Relaxed point defects in Pd2AuHg (Fm-3m)

Each is one defect in a periodic cell, named by the atoms that it adds and removes. Nearby atoms may have rearranged, and its site needn't be the most stable one. Unless it was free, the lattice is the bulk crystal's, which may come from another functional.

One Pd vacancy (Au16Hg16Pd31), relaxed in r2SCAN:
63
Lattice="-6.4612 6.4612 -6.4612 6.4612 6.4612 -6.4612 6.4612 -6.4612 -6.4612" pbc="T T T"
Pd 4.88 4.88 -17.761
Hg 3.247 3.247 -16.16
Pd 4.861 4.861 -14.553
Pd 4.812 1.608 -14.504
Pd 1.608 4.812 -14.504
Au 0.053 0.053 -12.869
Au 3.177 3.177 -12.869
Hg 6.468 3.247 -12.939
Au 6.449 6.449 -12.911
Hg 3.247 6.468 -12.939
Hg 3.135 0.096 -12.827
Hg 0.096 3.135 -12.827
Pd 4.812 -1.582 -11.315
Pd 4.909 1.615 -11.307
Pd 8.076 1.615 -11.307
Pd 11.244 1.615 -11.307
Pd -1.582 4.812 -11.315
Pd 4.812 4.812 -11.299
Pd 1.615 4.909 -11.307
Pd 1.615 8.076 -11.307
Pd 1.615 11.244 -11.307
Hg 0.096 0.096 -9.787
Hg 3.135 3.135 -9.787
Hg 3.247 -3.238 -9.675
Hg 6.468 -0.016 -9.675
Au 9.681 -0.012 -9.68
Au 3.177 0.053 -9.745
Hg -3.238 3.247 -9.675
Au 0.053 3.177 -9.745
Au 6.472 3.243 -9.68
Hg 6.445 6.445 -9.699
Hg -0.016 6.468 -9.675
Au 3.243 6.472 -9.68
Au -0.012 9.681 -9.68
Pd 1.608 -1.582 -8.11
Pd 4.861 -1.631 -8.061
Pd -1.582 1.608 -8.11
Pd 4.812 1.623 -8.11
Pd 8.076 1.615 -8.076
Pd 1.623 4.812 -8.11
Pd 4.831 4.831 -8.092
Pd -1.631 4.861 -8.061
Pd 1.615 8.076 -8.076
Pd 4.88 -4.838 -8.043
Pd 1.615 1.615 -8.014
Pd -4.838 4.88 -8.043
Au 3.22 -3.219 -6.473
Hg 3.247 -0.016 -6.454
Au 6.449 0.011 -6.473
Au -3.219 3.22 -6.473
Hg -0.016 3.247 -6.454
Au 3.243 3.243 -6.45
Hg 6.445 3.224 -6.478
Au 0.011 6.449 -6.473
Hg 3.224 6.445 -6.478
Pd 1.615 -1.615 -4.846
Pd -1.615 1.615 -4.846
Pd 1.615 1.615 -4.846
Pd 4.846 1.615 -4.846
Pd 1.615 4.846 -4.846
Au 3.243 -0.012 -3.242
Au -0.012 3.243 -3.242
Pd 1.615 1.615 -1.678
